Relaxed structures: amorphous SiO2/HfO2 with an oxide layer of 75% Yb and 25% La

Each slab has the added oxide between SiO2 below and HfO2 above. Learned potentials melted, quenched and relaxed it. DFT then relaxed only its middle, for up to 12 steps.

A slab (Hf24La2O108Si24Yb6), relaxed in r2SCAN:
164
Lattice="10.5 0 0 0 10.5 0 0 0 29" pbc="T T F"
O 4.413 2.258 5.186
O 3.94 5.146 5.236
O 2.058 3.404 5.375
O 4.41 7.723 5.49
O 2.868 0.084 5.647
O 1.858 6.798 5.645
O 5.436 10.142 5.577
Si 3.628 3.621 5.72
O 9.622 7.086 5.694
Si 4.308 0.776 5.935
O 0.536 1.276 5.883
O 7.02 7.79 5.852
Si 3.434 6.524 5.972
Si 5.616 8.594 6.141
O 0.703 9.109 6.064
O 10.113 3.799 6.216
Si 0.883 2.815 6.304
O 7.891 5.193 6.325
Si 0.564 7.515 6.322
Si 8.194 6.815 6.446
Si 1.424 10.497 6.383
O 8.135 2.381 7.037
Si 8.693 3.921 6.989
O 3.928 3.719 7.309
O 4.317 1.161 7.526
O 3.536 6.479 7.582
O 1.507 2.741 7.82
O 5.439 8.671 7.758
O 0.491 7.145 7.918
O 1.609 0.13 8.005
O 8.406 7.182 8.026
O 6.822 0.281 8.055
Si 7.302 1.797 8.321
Si 4.563 2.6 8.263
O 6.127 2.892 8.361
O 8.848 4.271 8.55
Si 1.221 1.483 8.807
Si 6.03 9.64 8.908
Si 9.74 7.282 8.965
Si 3.324 6.412 9.18
O 10.305 1.728 9.535
O 4.661 10.359 9.617
O 7.856 1.778 9.834
O 4.178 2.444 9.827
O 4.512 5.527 9.776
O 1.845 6.08 9.845
O 3.168 7.98 9.885
O 0.156 8.324 9.922
Si 8.584 4.866 10.01
O 2.16 1.131 10.117
O 9.526 6.171 10.125
O 7.083 5.358 10.187
O 6.574 8.857 10.164
Si 1.558 7.615 10.44
Si 3.74 0.996 10.461
Si 9.193 2.103 10.673
O 9.167 3.726 11.027
Si 5.647 5.329 10.95
Yb 4.793 8.85 11.285
O 5.434 6.766 11.776
O 4.014 0.341 11.919
O 5.623 4.146 11.96
O 1.663 7.865 12.011
O 9.243 1.373 12.082
O 0.113 9.85 12.783
Si 0.648 8.379 13.222
Si 9.424 0.325 13.336
O 5.026 8.551 13.428
O 1.79 4.963 13.483
Si 5.482 6.993 13.452
O 9.932 7.324 13.492
O 8.108 9.898 13.62
La 9.927 4.796 13.777
Yb 6.026 3.959 14.048
O 4.46 5.85 13.989
O 6.976 6.701 13.975
O 5.028 2.196 14.083
Yb 4.693 0.154 14.206
O 8.101 3.455 14.195
Si 2.954 5.241 14.532
O 1.538 8.597 14.541
O 9.861 1.04 14.736
Hf 8.197 8.272 14.784
O 3.443 3.993 15.436
O 3.097 0.488 15.513
O 2.498 6.357 15.625
O 6.084 0.634 15.819
O 10.171 5.559 15.844
Yb 7.881 2.035 15.906
O 9.79 8.681 15.857
Yb 1.021 10.404 15.874
Hf 0.767 7.283 16.118
Yb 4.411 2.225 16.243
O 6.972 8.644 16.176
O 6.248 3.564 16.265
O 1.668 8.754 17.293
O 8.571 3.3 17.545
Hf 6.369 9.921 17.584
O 7.963 0.723 17.701
La 3.001 5.097 17.676
O 1.405 0.832 17.759
O 5.174 6.05 17.813
O 4.718 0.762 17.947
O 0.923 6.328 17.923
O 4.575 8.764 17.911
Hf 6.603 4.641 17.998
O 8.241 5.889 17.98
O 1.259 3.591 18.126
O 4.403 3.361 18.188
Hf 10.003 4.685 18.245
Hf 3.009 10.029 18.27
O 6.787 8.502 19.081
Hf 8.315 1.914 19.332
O 9.914 8.453 19.277
Hf 1.032 1.988 19.386
O 6.67 3.238 19.42
Hf 4.938 7.34 19.35
Hf 4.972 2.007 19.513
Hf 8.327 7.298 19.474
Hf 1.159 7.609 19.496
O 9.864 3.269 19.676
O 2.994 1.104 19.845
O 3.104 6.234 19.79
O 2.723 8.855 19.781
O 6.534 0.743 19.907
O 9.992 0.793 19.894
O 10.023 5.949 19.938
O 6.511 6.044 19.946
O 1.261 1.98 21.537
O 4.763 1.978 21.535
O 8.263 1.978 21.535
O 1.262 7.231 21.545
O 4.761 7.229 21.54
O 8.267 7.228 21.543
O 1.264 4.705 21.737
O 4.763 4.704 21.736
O 8.266 4.703 21.735
O 1.264 9.953 21.734
O 4.765 9.952 21.732
O 8.268 9.951 21.735
Hf 3.014 0.568 22.02
Hf 6.517 0.566 22.019
Hf 10.015 0.568 22.022
Hf 3.014 5.819 22.028
Hf 6.515 5.817 22.026
Hf 10.014 5.819 22.029
Hf 1.263 3.231 23.123
Hf 4.763 3.229 23.121
Hf 8.264 3.229 23.121
Hf 1.264 8.484 23.127
Hf 4.765 8.482 23.124
Hf 8.266 8.481 23.126
O 3.016 1.937 23.491
O 6.514 1.937 23.489
O 10.011 1.935 23.494
O 6.514 4.377 23.549
O 3.02 7.188 23.5
O 6.512 7.189 23.494
O 10.012 7.186 23.503
O 3.014 9.63 23.547
O 6.516 9.629 23.547
O 3.013 4.377 23.551
O 10.014 4.376 23.551
O 10.017 9.628 23.55

A slab (Hf24La2O108Si24Yb6), relaxed in r2SCAN:
164
Lattice="10.5 0 0 0 10.5 0 0 0 29" pbc="T T F"
O 0.461 9.756 5.059
O 0.655 1.933 5.165
O 9.621 7.134 5.255
O 3.019 0.403 5.492
O 9.746 4.379 5.559
Si 1.363 0.512 5.669
O 8.379 9.39 5.743
Si 9.87 8.713 5.753
Si 10.28 2.947 6.149
Si 9.252 5.818 6.202
O 5.738 10.232 6.172
Si 4.124 10.233 6.55
O 7.651 5.815 6.608
O 3.642 8.702 6.61
O 8.962 2.128 6.688
O 4.944 6.432 6.686
Si 7.14 9.61 6.8
O 2.16 6.698 7.149
O 0.056 8.493 7.206
O 1.25 0.537 7.285
Si 3.674 7.267 7.321
Si 6.43 6.566 7.4
O 0.745 3.134 7.465
O 6.796 8.162 7.463
O 10.139 5.967 7.559
Si 0.728 7.141 7.801
O 7.773 0.113 7.913
O 4.055 0.388 8.043
Si 8.644 1.46 8.139
Si 0.999 1.764 8.322
O 6.143 5.999 8.922
O 3.961 7.389 8.916
O 10.053 1.323 8.951
O 7.775 2.438 9.077
O 2.17 1.841 9.366
O 0.829 7.224 9.398
Si 3.604 1.081 9.454
Si 4.856 6.35 9.825
O 4.538 2.307 9.876
O 3.995 4.962 9.866
O 9.14 8.595 10.234
O 1.107 9.549 10.38
Si 0.197 8.224 10.475
Si 7.414 2.737 10.61
Si 4.738 3.724 10.605
O 6.321 3.92 10.555
O 3.448 0.092 10.747
O 6.545 9.413 11.127
O 5.423 6.704 11.313
O 6.708 1.488 11.355
Si 8.063 8.834 11.416
Si 2.084 10.122 11.518
O 8.614 3.214 11.579
O 0.371 7.595 11.963
Si 6.851 0.157 12.221
O 4.279 3.944 12.163
O 7.895 7.428 12.166
O 1.205 0.762 12.265
O 2.458 6.042 12.339
O 8.421 10.109 12.402
Si 6.576 6.563 12.498
O 1.818 3.33 12.59
O 2.551 8.878 12.556
O 7.163 5.068 12.722
Si 2.873 4.53 12.835
Si 1.714 7.418 12.866
Si 8.193 3.808 13.052
Si 1.644 1.882 13.375
O 6.039 0.126 13.608
O 3.048 1.22 13.902
O 7.101 2.931 13.879
O 9.487 4.201 13.882
O 5.961 6.801 13.955
Yb 4.158 9.876 14.347
O 3.372 4.672 14.362
O 1.427 7.333 14.433
Yb 5.595 4.518 14.468
O 0.821 2.198 14.732
O 4.171 8.115 15.425
Yb 6.605 1.5 15.566
O 5.158 2.954 15.719
Hf 9.837 3.442 15.748
Yb 2.996 6.371 15.784
La 9.836 7.117 15.893
O 8.625 1.962 15.993
O 8.131 8.488 15.994
O 4.68 0.296 16.112
La 3.038 2.424 16.054
Yb 6.173 7.508 16.119
O 1.186 4.823 16.222
O 8.568 5.077 16.228
O 4.978 5.595 16.273
O 10.4 8.764 17.735
O 6.574 0.995 17.836
O 6.254 8.901 17.789
Yb 8.417 10.058 17.838
O 10.058 3.606 17.881
O 2.869 6.356 17.919
O 10.245 0.845 18.012
O 2.889 1.11 18
O 3.165 3.826 17.986
O 6.622 3.775 18.016
O 6.689 6.337 18.017
O 3.022 9.071 18.002
O 10.085 6.179 18.088
Hf 4.761 10.217 18.175
Hf 1.293 4.888 18.299
Hf 4.965 4.9 18.28
Hf 8.318 4.9 18.317
Hf 1.323 10.122 18.468
O 8.344 8.661 19.45
Hf 6.657 2.248 19.469
Hf 10.04 2.196 19.498
Hf 3.066 7.617 19.527
Hf 10.079 7.571 19.541
Hf 6.559 7.672 19.532
Hf 3.111 2.381 19.586
O 1.313 3.387 19.675
O 4.882 3.405 19.736
O 8.375 3.412 19.729
O 4.793 8.716 19.761
O 4.809 0.901 19.874
O 8.327 0.907 19.91
O 4.803 6.17 19.875
O 1.303 8.7 19.889
O 1.341 0.894 20.041
O 1.337 6.158 19.969
O 8.342 6.169 19.986
O 3.076 2.047 21.618
O 6.578 2.048 21.618
O 10.079 2.046 21.621
O 3.079 7.297 21.616
O 6.582 7.299 21.615
O 10.082 7.298 21.614
O 3.079 4.771 21.814
O 6.577 4.77 21.813
O 10.076 4.77 21.815
O 3.078 10.02 21.811
O 6.581 10.022 21.812
O 10.078 10.019 21.814
Hf 1.328 0.634 22.102
Hf 4.829 0.635 22.1
Hf 8.33 0.635 22.104
Hf 1.328 5.884 22.098
Hf 4.828 5.886 22.099
Hf 8.326 5.884 22.101
Hf 3.078 3.298 23.203
Hf 6.576 3.298 23.203
Hf 10.077 3.298 23.204
Hf 3.078 8.548 23.2
Hf 6.579 8.549 23.2
Hf 10.079 8.546 23.202
O 1.328 2.002 23.575
O 4.828 2.002 23.573
O 8.329 2.003 23.575
O 1.328 4.444 23.626
O 4.828 4.444 23.627
O 8.325 4.444 23.629
O 1.328 7.252 23.569
O 4.831 7.254 23.57
O 8.329 7.253 23.572
O 1.329 9.693 23.628
O 4.828 9.694 23.625
O 8.328 9.695 23.63

A slab (Hf24La2O108Si24Yb6), relaxed in r2SCAN:
164
Lattice="10.5 0 0 0 10.5 0 0 0 29" pbc="T T F"
O 3.448 8.718 5.067
O 0.634 7.739 5.222
O 6.03 9.548 5.197
O 8.596 8.468 5.556
O 4.009 0.845 5.664
O 7.993 0.663 5.829
Si 2.166 7.961 5.793
Si 4.506 9.771 5.779
O 9.42 3.087 5.947
O 9.349 5.873 6.039
O 2.666 6.396 6.019
Si 7.485 9.611 5.97
O 3.148 3.468 6.131
Si 9.773 7.464 6.112
O 10.472 0.589 6.213
Si 9.185 1.55 6.507
Si 3.411 1.947 6.726
Si 2.521 4.906 6.727
Si 9.834 4.478 6.752
O 0.948 4.583 6.901
O 1.863 9.152 6.908
Si 1.078 0.036 7.269
O 2.069 1.305 7.384
O 4.611 9.432 7.376
O 7.209 9.273 7.533
O 10.144 7.732 7.688
O 4.399 2.02 8.024
O 8.902 1.745 8.107
O 3.348 5.159 8.085
O 9.188 4.302 8.241
Si 5.838 8.989 8.331
O 5.949 4.817 8.415
O 0.243 10.16 8.609
O 5.655 7.423 8.719
Si 5.353 3.278 8.858
Si 8.509 3.01 9.034
O 8.014 6.642 9.037
Si 9.531 7.175 9.129
O 6.889 2.752 9.262
Si 6.475 6.124 9.288
Si 3.069 4.852 9.674
O 10.419 5.963 9.734
O 5.9 9.815 9.691
O 1.961 8.598 9.863
O 4.221 3.723 9.974
Si 0.567 9.419 9.984
O 1.631 4.16 10.091
O 9.806 8.376 10.211
O 9.411 3.339 10.407
O 3.296 6.265 10.424
Si 0.102 4.574 10.537
O 6.454 5.682 10.896
Si 2.858 7.766 10.968
O 0.579 0.085 11.096
Si 5.438 9.687 11.242
O 4.171 8.65 11.289
O 4.978 0.745 11.526
O 5.943 3.279 11.882
O 10.382 4.825 12.109
O 1.878 7.527 12.199
O 6.585 9.257 12.249
O 8.797 1.289 12.327
Si 6.335 4.812 12.301
Si 10.216 0.48 12.4
Si 5.406 1.898 12.554
Yb 9.338 3.246 13.115
O 9.824 9.57 13.112
O 0.546 1.596 13.307
O 7.661 4.658 13.29
La 0.063 7.234 13.285
O 5.217 5.373 13.36
O 4.092 2.195 13.508
O 6.519 1.414 13.649
Yb 7.774 10.102 13.718
Yb 3.535 4.146 14.05
O 1.565 5.2 14.096
O 1.456 8.825 14.668
O 7.618 7.575 14.788
La 1.118 0.593 15.321
Yb 6.475 5.472 15.335
Yb 5.228 1.339 15.353
O 6.245 9.858 15.36
O 9.185 0.074 15.626
O 5.127 3.641 15.599
O 9.96 3.724 15.686
Si 6.578 8.327 15.795
O 2.587 3.535 15.916
Hf 1.133 4.92 15.938
O 0.022 7.059 15.914
O 5.383 7.229 15.949
Si 1.456 7.933 15.992
O 3.397 0.566 16.105
O 2.465 6.663 16.168
O 7.918 5.256 17.121
O 1.823 8.971 17.21
O 7.392 8.414 17.255
O 0.044 1.626 17.5
O 5.277 1.722 17.547
O 7.931 1.97 17.461
Hf 4.073 3.553 17.465
Hf 9.016 0.187 17.561
Hf 9.184 3.551 17.631
O 5.286 5.234 17.578
O 10.43 5.329 17.736
Yb 3.945 6.967 17.731
Hf 9.057 7.004 17.744
O 9.87 8.831 17.878
O 4.798 8.961 17.9
Hf 3.802 0.222 18.054
O 2.676 4.879 18.109
O 2.867 2.158 18.415
O 7.536 10.475 19.003
Hf 6.583 1.857 19.125
Hf 1.004 8.82 19.132
Hf 6.375 8.766 19.132
Hf 1.137 1.67 19.215
Hf 6.539 5.272 19.153
O 7.686 6.98 19.239
O 2.282 7.224 19.187
O 7.783 3.65 19.262
Hf 1.23 5.509 19.261
O 2.285 10.399 19.317
O 0.115 3.498 19.488
O 5.19 3.515 19.538
O 10.296 0.113 19.631
O 5.191 6.989 19.628
O 10.299 7.031 19.597
O 5.152 0.195 19.676
O 1.065 1.808 21.266
O 6.315 1.798 21.267
O 1.067 5.296 21.261
O 6.317 5.3 21.264
O 1.067 8.799 21.265
O 6.318 8.794 21.266
O 3.79 1.797 21.46
O 9.038 1.802 21.457
O 3.792 5.297 21.457
O 9.041 5.3 21.454
O 3.791 8.796 21.457
O 9.043 8.802 21.46
Hf 10.155 0.053 21.75
Hf 4.907 3.548 21.75
Hf 10.158 3.551 21.747
Hf 10.158 7.048 21.745
Hf 4.906 0.046 21.751
Hf 4.91 7.046 21.75
Hf 2.321 1.799 22.848
Hf 2.322 5.296 22.846
Hf 7.575 5.297 22.847
Hf 2.323 8.796 22.848
Hf 7.573 8.797 22.849
Hf 7.572 1.799 22.85
O 6.278 0.048 23.22
O 1.029 0.054 23.219
O 1.03 3.554 23.223
O 6.281 3.551 23.22
O 1.031 7.048 23.217
O 6.282 7.049 23.224
O 3.469 0.045 23.273
O 8.719 0.05 23.275
O 3.472 3.547 23.274
O 8.722 3.549 23.273
O 3.471 7.046 23.274
O 8.723 7.047 23.27

A slab (Hf24La2O108Si24Yb6), relaxed in r2SCAN:
164
Lattice="10.5 0 0 0 10.5 0 0 0 29" pbc="T T F"
O 6.463 9.793 5.344
O 0.962 0.732 5.398
O 8.982 10.395 5.405
O 3.79 0.089 5.626
O 9.45 2.54 5.646
O 8.366 7.775 5.582
O 7.145 3.904 5.725
Si 7.912 9.303 5.923
Si 9.97 1.032 6.005
O 9.337 5.275 5.955
O 4.889 5.607 6.028
O 4.597 8.189 6.073
Si 5.062 9.721 6.182
Si 2.286 0.317 6.262
O 4.737 3.018 6.268
Si 8.681 3.822 6.293
Si 5.747 4.28 6.46
Si 9.066 6.73 6.637
Si 4.341 6.861 6.933
O 0.046 7.358 6.967
O 1.889 9.407 6.974
O 2.49 1.681 7.136
O 2.732 6.909 7.279
Si 3.699 2.698 7.458
Si 1.471 7.931 7.531
O 9.979 0.842 7.621
O 7.829 9.237 7.557
O 5.452 10.163 7.721
O 8.748 3.639 7.913
O 8.011 6.479 7.897
O 3.157 4.156 7.998
O 6.177 4.528 8.011
O 5.326 6.929 8.243
O 0.675 4.201 8.637
Si 6.609 5.971 8.617
Si 6.807 9.943 8.612
O 4.516 2.015 8.677
O 7.737 0.771 9.011
Si 9.356 0.759 9.104
O 1.171 8.132 9.118
Si 9.734 3.691 9.187
Si 2.17 4.365 9.269
O 9.854 2.15 9.851
O 6.578 9.32 10.039
O 10.01 10.008 9.987
O 2.381 2.964 10.141
O 2.812 5.574 10.067
Si 3.753 2.037 10.169
O 6.553 5.887 10.195
O 9.183 4.706 10.278
Si 0.207 8.5 10.353
O 9.739 7.277 10.773
Yb 4.701 5.297 10.903
O 3.24 0.785 10.985
O 4.833 3.01 11.061
Si 9.606 5.762 11.46
O 1.145 8.876 11.644
Si 6.515 9.795 11.608
O 0.653 5.255 11.847
O 6.195 0.923 11.991
La 1.05 0.991 12.011
O 5.183 8.98 11.958
Si 5.677 2.419 12.376
O 7.869 9.57 12.403
O 4.505 6.407 12.592
O 8.69 5.559 12.735
O 6.785 3.425 12.884
Si 4.581 7.96 13.019
Si 1.573 8.53 13.24
Si 1.229 5.368 13.386
O 3.171 8.647 13.4
O 9.669 1.703 13.464
O 2.718 4.521 13.479
O 4.49 2.37 13.56
O 1.259 6.998 13.656
O 0.908 9.832 13.922
Yb 8.004 0.4 14.014
Yb 8.896 3.815 14.034
O 1.959 1.983 14.052
Si 3.094 3.102 14.217
O 5.609 7.846 14.241
O 0.295 4.633 14.417
La 5.759 5.574 15.01
O 6.23 10.296 14.969
Yb 0.364 1.032 15.366
O 7.151 2.513 15.514
Yb 5.283 1.49 15.639
O 3.719 3.274 15.726
O 9.055 10.323 15.722
O 7.981 4.964 15.892
O 9.87 2.763 16.01
O 4.161 6.942 16.137
Hf 5.509 8.739 16.057
O 6.908 7.157 16.178
O 3.979 10.256 16.307
Hf 8.361 3.276 17.027
Hf 8.462 6.625 17.239
O 0.213 0.631 17.519
O 6.968 9.225 17.48
O 5.195 5.034 17.742
Hf 8.814 10.171 17.699
O 5.222 1.551 17.832
O 9.627 5.011 17.838
O 9.659 8.218 17.772
O 7.986 1.451 17.943
Yb 3.813 3.355 17.955
Hf 3.695 6.651 18.002
O 4.644 8.521 18.097
O 1.93 7.494 18.154
Hf 3.697 10.489 18.249
O 2.557 1.724 18.306
O 2.417 4.905 18.404
O 7.353 6.701 18.903
O 7.421 3.534 18.972
Hf 0.581 4.93 19.155
Hf 0.634 8.423 19.229
Hf 0.899 1.191 19.267
Hf 6.301 8.615 19.331
O 2.057 9.949 19.311
Hf 6.57 1.552 19.396
Hf 6.222 5.014 19.474
O 0.099 3.081 19.691
O 7.421 10.209 19.655
O 10.031 10.168 19.724
O 5.013 3.26 19.816
O 4.878 6.663 19.793
O 4.979 10.327 19.794
O 10.403 6.661 19.863
O 3.183 1.445 21.387
O 8.436 1.451 21.373
O 3.184 4.935 21.394
O 8.437 4.947 21.373
O 3.186 8.433 21.387
O 8.439 8.445 21.371
O 0.461 1.447 21.583
O 5.707 1.447 21.571
O 0.462 4.945 21.586
O 5.709 4.945 21.577
O 0.464 8.447 21.578
O 5.71 8.443 21.567
Hf 4.589 3.195 21.873
Hf 9.846 3.197 21.865
Hf 4.592 6.693 21.872
Hf 9.847 6.697 21.861
Hf 4.593 10.193 21.864
Hf 9.848 10.197 21.862
Hf 1.929 1.443 22.974
Hf 7.177 1.447 22.956
Hf 1.927 4.942 22.978
Hf 7.181 4.947 22.958
Hf 1.929 8.442 22.972
Hf 7.18 8.446 22.953
O 8.468 3.201 23.33
O 3.219 6.691 23.346
O 8.469 6.701 23.325
O 3.22 10.188 23.335
O 8.468 10.197 23.323
O 0.777 3.194 23.402
O 3.22 3.187 23.351
O 6.029 3.197 23.392
O 0.776 6.697 23.398
O 6.029 6.7 23.392
O 0.778 10.195 23.4
O 6.029 10.197 23.386

A slab (Hf24La2O108Si24Yb6), relaxed in r2SCAN:
164
Lattice="10.5 0 0 0 10.5 0 0 0 29" pbc="T T F"
O 3.967 4.629 5.06
O 3.258 1.998 5.295
O 1.226 3.705 5.351
O 4.621 7.228 5.393
Si 2.859 3.557 5.655
O 6.643 5.344 5.723
Si 5.016 5.669 5.807
O 9.648 1.973 6.123
O 9.304 4.615 6.103
O 6.356 9.007 6.057
O 3.869 9.921 6.112
O 8.404 7.239 6.161
Si 10.417 3.417 6.333
Si 4.815 8.59 6.327
O 8.76 9.915 6.284
Si 3.644 0.997 6.542
Si 8.084 5.656 6.488
Si 7.81 8.662 6.689
Si 8.967 0.831 7.072
O 5.014 1.647 7.13
O 2.965 3.715 7.266
O 4.716 5.544 7.385
O 7.546 1.38 7.63
O 2.458 1.23 7.684
O 0.539 3.223 7.852
O 4.599 8.04 7.856
O 2.336 6.853 8.04
O 8.011 5.58 8.116
Si 2.073 2.758 8.218
Si 6.07 1.26 8.277
Si 3.93 6.607 8.282
O 7.625 8.585 8.322
O 9.85 0.458 8.366
O 5.637 10.237 8.646
O 10.43 6.488 8.84
O 0.984 8.976 8.932
Si 1.21 7.405 9.067
Si 9.002 5.875 9.397
Si 6.685 9.296 9.439
Si 0.224 10.237 9.495
O 5.875 2.103 9.64
O 2.393 2.951 9.782
O 4.236 6.137 9.853
O 1.341 0.657 10.121
O 9.394 4.525 10.216
O 8.254 6.854 10.419
O 7.406 0.165 10.472
O 1.727 7.301 10.565
O 6.301 8.314 10.582
O 9.766 9.699 10.689
Si 1.735 1.979 10.938
Si 6.404 1.546 11.066
O 0.327 2.63 11.39
Si 4.455 5.909 11.444
Si 10.213 4.111 11.553
Si 8.58 10.177 11.628
O 7.426 2.532 11.74
Si 7.317 7.357 11.702
O 0.992 5.101 11.784
Si 1.576 6.595 11.983
O 5.408 0.861 12.107
O 2.67 1.57 12.136
O 4.646 4.407 12.062
O 5.708 6.723 12.13
O 3.195 6.507 12.364
O 7.87 8.915 12.364
O 8.931 0.649 12.846
O 9.385 4.103 12.937
O 8.048 6.572 12.914
O 0.659 7.402 13.004
Hf 3.899 0.722 13.444
O 3.53 9.289 13.408
Hf 7.988 2.684 13.662
Si 4.915 4.108 13.679
O 6.481 3.878 13.999
Yb 4.721 7.597 13.978
O 4.118 2.782 14.142
Yb 9.497 6.032 14.257
Yb 8.188 9.701 14.512
O 4.29 5.316 14.62
La 1.464 8.911 14.653
O 2.136 0.955 14.865
O 7.408 1.193 14.897
O 6.48 8.19 14.961
O 0.959 6.017 15.24
O 9.276 3.236 15.33
O 9.28 7.971 15.337
O 4.755 0.486 15.428
O 10.068 10.388 15.53
O 3.319 7.572 15.554
Yb 0.302 1.8 15.653
Hf 2.632 5.63 15.936
Yb 3.502 2.099 16.072
O 8.157 5.572 16.076
O 1.967 3.597 16.493
Hf 7.502 7.448 16.518
Yb 6.446 0.78 16.734
O 7.802 9.562 16.823
O 1.407 8.976 17.038
Hf 8.75 3.984 17.179
Hf 9.936 9.126 17.243
O 7.361 2.655 17.554
O 10.103 2.114 17.708
O 4.983 2.385 17.7
La 3.671 8.553 17.695
O 2.807 6.306 17.785
O 5.98 7.291 17.798
O 9.231 7.359 17.927
O 2.642 1.495 18.175
O 10.274 4.638 18.435
O 4.837 10.465 18.422
Hf 1.303 3.144 18.485
Si 4.155 1.387 18.783
O 7.663 4.922 18.951
O 9.753 9.99 18.975
Hf 6.293 3.263 19.239
O 5.065 4.823 19.433
O 2.507 4.114 19.548
Hf 9.594 6.25 19.558
Hf 6.178 6.446 19.609
Hf 9.565 1.227 19.7
Hf 2.808 5.964 19.756
O 0.962 6.896 20.023
O 4.343 7.346 20.047
O 4.662 2.132 20.11
O 0.725 2.158 20.136
O 7.863 2.201 20.118
O 7.943 7.245 20.21
O 2.673 0.803 21.797
O 6.169 0.805 21.795
O 9.668 0.803 21.792
O 2.672 6.054 21.795
O 6.166 6.054 21.797
O 9.671 6.053 21.793
O 2.674 3.33 21.988
O 6.167 3.331 21.989
O 9.672 3.329 21.988
O 2.673 8.58 21.989
O 6.168 8.582 21.987
O 9.67 8.58 21.988
Hf 0.923 2.215 22.276
Hf 4.42 2.213 22.28
Hf 7.919 2.215 22.277
Hf 0.921 7.466 22.274
Hf 4.421 7.463 22.278
Hf 7.92 7.466 22.277
Hf 2.672 4.8 23.379
Hf 6.169 4.799 23.381
Hf 9.672 4.8 23.376
Hf 2.673 10.049 23.38
Hf 6.171 10.051 23.379
Hf 9.671 10.053 23.377
O 0.917 0.846 23.749
O 0.918 6.094 23.746
O 7.922 6.091 23.747
O 4.424 0.844 23.755
O 7.923 0.845 23.752
O 4.419 3.65 23.81
O 0.924 3.652 23.803
O 7.92 3.651 23.803
O 4.42 6.093 23.753
O 0.923 8.905 23.801
O 4.421 8.901 23.806
O 7.92 8.902 23.803

A slab (Hf24La2O108Si24Yb6), relaxed in r2SCAN:
164
Lattice="10.5 0 0 0 10.5 0 0 0 30" pbc="T T F"
O 2.502 4.258 5.468
O 5.231 5.897 5.69
O 10.445 3.09 5.887
Si 3.899 4.96 6.118
O 7.493 2.953 6.312
O 7.966 6.501 6.347
O 4.702 3.563 6.445
Si 1.437 3.488 6.481
Si 9.06 3.06 6.827
Si 6.396 6.218 6.834
O 0.376 6.528 6.86
O 2.119 2.193 7.145
O 3.147 6.063 7.09
Si 6.14 3.351 7.195
Si 9.309 6.097 7.23
O 9.16 4.525 7.471
O 5.918 7.503 7.69
O 1.319 4.409 7.841
O 6.425 4.864 7.772
Si 1.668 5.991 7.781
O 9.197 1.808 7.86
O 5.834 2.175 8.264
O 5.696 10.062 8.429
O 3.481 0.656 8.51
Si 2.323 1.757 8.698
O 9.209 6.753 8.678
Si 6.169 8.598 8.85
Si 5.029 0.92 8.929
O 7.749 8.847 9.041
O 0.892 1.212 9.219
Si 9.854 1.72 9.343
O 1.892 6.64 9.26
O 2.88 2.818 9.779
Si 8.705 7.789 9.808
O 9.704 3.184 10.054
O 5.46 7.918 10.157
O 9.238 0.621 10.329
O 5.262 0.988 10.537
O 9.887 8.607 10.5
O 0.253 5.504 10.848
Si 1.624 6.359 10.859
O 7.742 7.261 11.097
O 3.262 9.988 11.165
Si 10.156 4.063 11.347
Si 9.787 9.991 11.36
O 1.714 7.808 11.517
Si 6.243 7.834 11.578
Si 4.726 10.485 11.696
O 2.606 5.472 11.899
La 2.902 2.634 11.981
O 0.773 10.189 12.02
Si 2.124 9.241 12.126
O 0.717 3.205 12.241
O 5.741 9.297 12.192
O 9.012 4.463 12.425
O 8.598 9.972 12.455
O 4.437 0.951 12.943
O 5.967 6.925 12.882
Yb 8.01 6.062 13.379
O 6.688 1.183 13.47
O 9.39 7.534 13.469
O 2.873 9.106 13.511
Si 8.162 0.545 13.623
Si 2.676 5.333 13.583
O 9.242 1.704 13.688
O 3.712 4.081 13.762
Yb 10.061 3.492 14.254
O 1.241 4.943 14.294
Yb 4.561 8.179 14.333
Si 5.353 1.023 14.482
O 3.21 6.541 14.46
O 3.841 1.693 14.967
O 8.12 4.275 15.001
O 8.133 10.19 15.008
O 5.315 10.029 15.13
Hf 9.346 8.471 15.154
O 7.908 7.115 15.584
O 1.6 0.595 15.671
O 6.016 2.023 15.766
Yb 4.447 3.672 15.886
O 0.488 7.798 15.857
Si 2.876 1.421 16.231
O 10.122 2.202 16.162
Yb 1.287 6.04 16.224
O 4.995 7.69 16.391
Yb 8.028 2.163 16.47
O 5.863 5.192 16.451
Si 0.325 0.836 16.627
O 2.554 2.96 16.613
Hf 7.921 5.48 16.622
O 9.921 10.011 16.709
O 9.892 5.036 16.771
O 3.384 5.553 17.05
Si 4.861 6.297 17.166
O 3.582 0.523 17.385
La 6.007 9.884 17.493
O 8.082 0.814 18.113
O 0.857 0.843 18.219
O 8.167 3.395 18.224
O 4.325 3.402 18.483
O 1.048 5.944 18.457
O 8.023 8.666 18.479
O 8.069 5.958 18.584
O 0.958 3.465 18.745
O 5.226 6.38 18.727
O 0.928 8.781 18.706
O 4.265 8.937 18.711
Hf 9.567 9.893 18.775
Hf 2.686 4.526 18.865
Hf 9.799 4.732 18.888
Hf 2.57 9.958 18.858
O 5.994 0.969 19.523
Hf 7.831 2.096 19.841
Hf 8.077 7.374 20.027
O 2.701 0.953 20.105
Hf 0.864 2.028 20.097
Hf 4.588 2.24 20.062
O 2.857 6.147 20.108
Hf 1.03 7.255 20.064
Hf 4.413 7.528 20.12
O 9.63 0.887 20.16
O 9.832 6.139 20.341
O 9.624 3.37 20.499
O 9.657 8.633 20.51
O 6.266 3.277 20.593
O 2.712 3.415 20.585
O 6.27 8.206 20.581
O 2.651 8.653 20.588
O 0.962 2.145 22.195
O 4.459 2.145 22.195
O 7.961 2.148 22.194
O 0.963 7.396 22.197
O 4.461 7.396 22.198
O 7.964 7.397 22.197
O 0.968 4.673 22.392
O 4.466 4.672 22.391
O 7.967 4.674 22.389
O 0.966 9.921 22.391
O 4.465 9.921 22.391
O 7.966 9.923 22.389
Hf 2.716 3.557 22.681
Hf 6.216 3.559 22.679
Hf 9.716 3.559 22.679
Hf 2.715 8.808 22.683
Hf 6.215 8.809 22.68
Hf 9.715 8.809 22.681
Hf 0.966 0.894 23.779
Hf 4.466 0.895 23.78
Hf 7.967 0.895 23.778
Hf 0.968 6.144 23.782
Hf 4.468 6.142 23.782
Hf 7.968 6.144 23.781
O 2.712 2.187 24.154
O 6.213 2.189 24.15
O 9.713 2.189 24.151
O 2.719 4.996 24.206
O 6.219 4.997 24.205
O 9.717 4.997 24.205
O 2.713 7.437 24.157
O 6.214 7.438 24.153
O 9.716 7.438 24.155
O 2.717 10.246 24.205
O 6.218 10.247 24.204
O 9.716 10.247 24.205
